Relaxed structures: Fm-3m KBr(100) on Cmce P(010)

4 cells of KBr(100) on 6 of P(010), with [001] along [100]; the film is strained by +2.8% and +0.4% in the plane and −0.1% along its normal. The learned potential PET-MAD placed the film on the substrate, for up to three pairs of terminations. DFT then relaxed up to 6 Å on each side of the interface, with the rest of the substrate held and the rest of the film rigid, and the same atoms of each slab alone.

The interface (24 Br, 24 K and 120 P atoms), relaxed in r2SCAN+rVV10:
168
Lattice="6.5743 0 0 0 13.451 0 0 0 57.6" pbc="T T F"
P 3.279 0.436 7.214
P 6.566 0.436 7.214
P 1.636 1.893 7.22
P 4.923 1.893 7.22
P 3.279 4.92 7.214
P 6.566 4.92 7.214
P 1.636 6.376 7.22
P 4.923 6.376 7.22
P 3.279 9.404 7.214
P 6.566 9.404 7.214
P 1.636 10.86 7.22
P 4.923 10.86 7.22
P 1.636 2.674 9.31
P 4.923 2.674 9.31
P 3.278 4.137 9.306
P 6.565 4.137 9.306
P 1.636 7.158 9.31
P 4.923 7.158 9.31
P 3.278 8.621 9.306
P 6.565 8.621 9.306
P 1.636 11.642 9.31
P 4.923 11.642 9.31
P 3.278 13.105 9.306
P 6.565 13.105 9.306
P 1.644 0.387 12.526
P 4.931 0.387 12.526
P 0 1.855 12.526
P 3.287 1.855 12.526
P 1.644 4.871 12.526
P 4.931 4.871 12.526
P 0 6.339 12.526
P 3.287 6.339 12.526
P 1.644 9.354 12.526
P 4.931 9.354 12.526
P 0 10.822 12.526
P 3.287 10.822 12.526
P 0 2.629 14.637
P 3.287 2.629 14.637
P 1.644 4.097 14.637
P 4.931 4.097 14.637
P 0 7.112 14.637
P 3.287 7.112 14.637
P 1.644 8.58 14.637
P 4.931 8.58 14.637
P 0 11.596 14.637
P 3.287 11.596 14.637
P 1.644 13.064 14.637
P 4.931 13.064 14.637
P 0 0.387 17.855
P 3.287 0.387 17.855
P 1.644 1.855 17.855
P 4.931 1.855 17.855
P 0 4.871 17.855
P 3.287 4.871 17.855
P 1.644 6.339 17.855
P 4.931 6.339 17.855
P 0 9.354 17.855
P 3.287 9.354 17.855
P 1.644 10.822 17.855
P 4.931 10.822 17.855
P 1.644 2.629 19.966
P 4.931 2.629 19.966
P 0 4.097 19.966
P 3.287 4.097 19.966
P 1.644 7.112 19.966
P 4.931 7.112 19.966
P 0 8.58 19.966
P 3.287 8.58 19.966
P 1.644 11.596 19.966
P 4.931 11.596 19.966
P 0 13.064 19.966
P 3.287 13.064 19.966
P 1.644 0.387 23.185
P 4.931 0.387 23.185
P 0 1.855 23.185
P 3.287 1.855 23.185
P 1.644 4.871 23.185
P 4.931 4.871 23.185
P 0 6.339 23.185
P 3.287 6.339 23.185
P 1.644 9.354 23.185
P 4.931 9.354 23.185
P 0 10.822 23.185
P 3.287 10.822 23.185
P 0 2.629 25.296
P 3.287 2.629 25.296
P 1.644 4.097 25.296
P 4.931 4.097 25.296
P 0 7.112 25.296
P 3.287 7.112 25.296
P 1.644 8.58 25.296
P 4.931 8.58 25.296
P 0 11.596 25.296
P 3.287 11.596 25.296
P 1.644 13.064 25.296
P 4.931 13.064 25.296
P 0.01 0.301 28.536
P 3.288 0.305 28.492
P 1.646 1.786 28.522
P 4.939 1.771 28.514
P 0.007 4.776 28.505
P 3.292 4.782 28.523
P 1.649 6.253 28.524
P 4.937 6.256 28.489
P 0.002 9.268 28.515
P 3.3 9.255 28.537
P 1.656 10.73 28.491
P 4.934 10.741 28.538
P 1.645 2.546 30.643
P 4.941 2.542 30.628
P 3.297 4.01 30.638
P 6.573 4.026 30.628
P 1.643 7.03 30.637
P 4.947 7 30.61
P 6.571 8.495 30.626
P 1.665 11.493 30.603
P 4.923 11.529 30.649
P 0.021 12.963 30.645
P 3.277 13 30.607
P 3.305 8.481 30.654
K 0.923 0.289 34.029
K 4.154 10.331 33.997
Br 4.215 0.251 34.058
Br 0.911 3.631 34.073
K 4.195 3.625 34.101
K 0.855 6.984 34.095
Br 4.137 6.989 34.068
Br 0.865 10.359 34.063
K 4.188 0.245 37.298
Br 0.901 0.271 37.294
K 0.896 3.618 37.32
Br 4.183 3.626 37.315
Br 0.877 6.98 37.315
K 4.164 6.997 37.315
Br 4.168 10.343 37.285
K 0.881 10.359 37.296
K 0.889 0.26 40.565
Br 4.176 0.26 40.565
Br 0.889 3.623 40.565
K 4.176 3.623 40.565
K 0.889 6.986 40.565
Br 4.176 6.986 40.565
Br 0.889 10.348 40.565
K 4.176 10.348 40.565
Br 0.889 0.26 43.835
K 4.176 0.26 43.835
K 0.889 3.623 43.835
Br 4.176 3.623 43.835
Br 0.889 6.986 43.835
K 4.176 6.986 43.835
K 0.889 10.348 43.835
Br 4.176 10.348 43.835
K 0.901 0.268 47.113
Br 4.172 0.258 47.101
Br 0.885 3.62 47.101
K 4.188 3.631 47.113
K 0.901 6.993 47.113
Br 4.172 6.983 47.101
Br 0.885 10.346 47.101
K 4.188 10.356 47.113
Br 0.89 0.257 50.378
K 4.178 0.26 50.359
K 0.891 3.622 50.359
Br 4.177 3.62 50.378
Br 0.89 6.983 50.378
K 4.178 6.985 50.359
K 0.891 10.348 50.359
Br 4.177 10.346 50.378

The strained slab of Fm-3m KBr(100) alone (24 Br and 24 K atoms), relaxed in r2SCAN+rVV10:
48
Lattice="6.5743 0 0 0 13.451 0 0 0 30.24" pbc="T T F"
Br 4.183 0.253 6.943
Br 0.892 3.618 6.944
Br 4.181 6.979 6.945
Br 0.896 10.343 6.939
K 0.898 0.252 6.968
K 4.189 3.606 6.977
K 0.891 6.982 6.973
K 4.177 10.333 6.97
K 4.182 0.248 10.207
Br 0.889 0.26 10.219
K 0.885 3.616 10.208
Br 4.175 3.606 10.227
Br 0.873 6.973 10.222
K 4.164 6.963 10.205
K 0.884 10.344 10.206
Br 4.165 10.335 10.224
K 0.89 0.258 13.487
Br 4.177 0.258 13.487
Br 0.89 3.621 13.487
K 4.177 3.621 13.487
K 0.89 6.984 13.487
Br 4.177 6.984 13.487
Br 0.89 10.346 13.487
K 4.177 10.346 13.487
Br 0.89 0.258 16.758
K 4.177 0.258 16.758
K 0.89 3.621 16.758
Br 4.177 3.621 16.758
Br 0.89 6.984 16.758
K 4.177 6.984 16.758
K 0.89 10.346 16.758
Br 4.177 10.346 16.758
K 0.902 0.266 20.035
Br 4.173 0.255 20.023
Br 0.886 3.618 20.023
K 4.189 3.629 20.035
K 0.902 6.991 20.035
Br 4.173 6.981 20.023
Br 0.886 10.344 20.023
K 4.189 10.354 20.035
Br 0.891 0.255 23.301
K 4.179 0.257 23.281
K 0.892 3.62 23.281
Br 4.178 3.618 23.301
Br 0.891 6.981 23.301
K 4.179 6.983 23.281
K 0.892 10.346 23.281
Br 4.178 10.344 23.301
